Relaxed structures: Ba on CdSe(10-10)

The contact is strained to fit the semiconductor's face, in one or more orientations, and the learned potential PET-MAD chose the terminations. DFT then relaxed each cell, with the semiconductor's middle held.

A periodic cell with two interfaces (Ba14Cd23Se30), relaxed in r2SCAN:
67
Lattice="4.3461 7.0889 0 -4.3461 7.0889 0 -2.0054 2.1215 36.9666" pbc="T T T"
Se 0 0.879 0.627
Cd 0 3.544 0.627
Se 0 7.968 0.627
Cd 0 10.633 0.627
Se 0 4.424 3.136
Cd -4.346 7.089 3.136
Cd 0 7.088 3.136
Se 0 11.513 3.136
Cd -2.173 3.544 4.391
Se -2.173 7.968 4.391
Se 2.173 7.968 4.391
Cd -2.173 10.633 4.391
Cd 2.167 6.864 6.745
Cd -2.177 6.896 6.772
Se -2.153 4.248 6.942
Se -2.196 11.327 6.985
Se -4.361 7.643 8.211
Se 0.006 7.67 8.191
Cd 0.158 11.814 8.714
Cd -0.199 4.808 8.82
Ba -2.174 9.369 9.838
Cd 2.209 5.872 10.001
Ba 2.174 9.3 9.969
Se 0.069 2.033 12.438
Ba 0.098 12.648 12.426
Ba 0.012 5.576 12.495
Se -0.029 9.096 12.47
Ba 2.225 9.085 14.686
Ba -2.183 9.082 14.799
Se -2.035 12.594 14.832
Se -2.216 5.519 14.863
Ba 0.085 5.853 16.987
Ba 0.046 12.12 17.497
Ba -0.646 2.224 19.318
Se 2.144 6.556 19.32
Ba -0.388 8.198 20.746
Se 1.29 10.967 20.662
Se -3.413 8.733 22.019
Ba -0.839 12.971 22.126
Se 0.578 6.568 23.363
Ba -1.138 3.802 23.497
Ba -1.983 8.137 24.894
Cd 0.568 12.342 25.513
Se 0.318 9.757 26.234
Se -4.349 9.691 26.25
Ba -2.221 14.281 26.31
Cd -1.18 5.122 26.739
Se -4.217 6.38 28.615
Se 0.166 6.496 28.849
Cd -4.159 9.06 28.83
Cd 0.13 9.245 28.817
Se -1.991 2.973 30.045
Cd -2.088 5.655 30.096
Se -2.041 10.053 30.059
Cd -1.97 12.729 30.102
Se -2.005 6.545 32.575
Cd -2.005 9.21 32.575
Cd 2.341 9.21 32.575
Se -2.005 13.634 32.575
Cd 0.168 5.665 33.83
Se -4.178 10.09 33.83
Se 0.168 10.09 33.83
Cd 0.168 12.754 33.83
Se -4.178 6.545 36.339
Se 0.168 6.545 36.339
Cd -4.178 9.21 36.339
Cd 0.168 9.21 36.339

A periodic cell with two interfaces (Ba15Cd25Se30), relaxed in r2SCAN:
70
Lattice="4.3461 7.0889 0 -4.3461 7.0889 0 -1.6455 1.3558 37.0696" pbc="T T T"
Se 0 0.879 0.627
Cd 0 3.544 0.627
Se 0 7.968 0.627
Cd 0 10.633 0.627
Se 0 4.424 3.136
Cd -4.346 7.089 3.136
Cd 0 7.088 3.136
Se 0 11.513 3.136
Cd -2.173 3.544 4.391
Se -2.173 7.968 4.391
Se 2.173 7.968 4.391
Cd -2.173 10.633 4.391
Cd -2.266 6.904 6.75
Cd 2.232 6.859 6.738
Se -2.193 4.225 6.984
Se -2.14 11.28 7.003
Se -0.015 7.543 8.117
Se -4.372 7.656 8.283
Cd 0.063 10.31 8.414
Cd -0.044 3.422 8.592
Ba -2.172 6.004 10.137
Ba 2.099 5.987 10.156
Cd -1.916 9.566 10.415
Cd 1.306 9.783 10.994
Cd -0.165 3.216 11.491
Se 0.008 7.513 12.411
Se 0.037 12.447 12.58
Ba -1.609 10.023 13.86
Ba 2.871 7.791 13.985
Ba -1.517 5.246 14.277
Se -2.843 7.763 15.927
Se 1.345 5.466 15.956
Se 2.126 9.687 16.699
Ba -0.32 7.595 17.942
Ba -3.425 10.225 17.98
Ba -0.926 13.957 17.961
Ba -2.829 3.922 19.518
Se -2.846 7.157 19.875
Se 1.88 8.149 20.788
Ba -1.61 12.397 22.065
Ba -3.919 9.091 22.23
Ba -0.827 6.936 22.312
Se -3.573 6.026 23.889
Ba 1.829 10.175 23.909
Se 0.452 4.87 24.34
Cd -1.483 9.549 24.464
Cd -4.025 9.062 25.677
Se 0.585 8.868 26.381
Ba -1.681 13.342 26.47
Ba -1.628 6.511 26.61
Cd -3.882 8.662 28.482
Se -3.837 5.679 28.809
Se 0.539 5.742 28.909
Cd 0.554 8.489 29.087
Se -1.728 9.252 30.135
Se -1.571 2.221 30.182
Cd -1.699 4.868 30.208
Cd -1.6 11.903 30.223
Se -1.645 5.78 32.678
Cd -1.645 8.444 32.678
Cd 2.701 8.444 32.678
Se -1.645 12.869 32.678
Cd 0.528 4.9 33.933
Se -3.819 9.324 33.933
Se 0.528 9.324 33.933
Cd 0.528 11.989 33.933
Se -3.819 5.78 36.442
Se 0.528 5.78 36.442
Cd -3.819 8.444 36.442
Cd 0.528 8.444 36.442
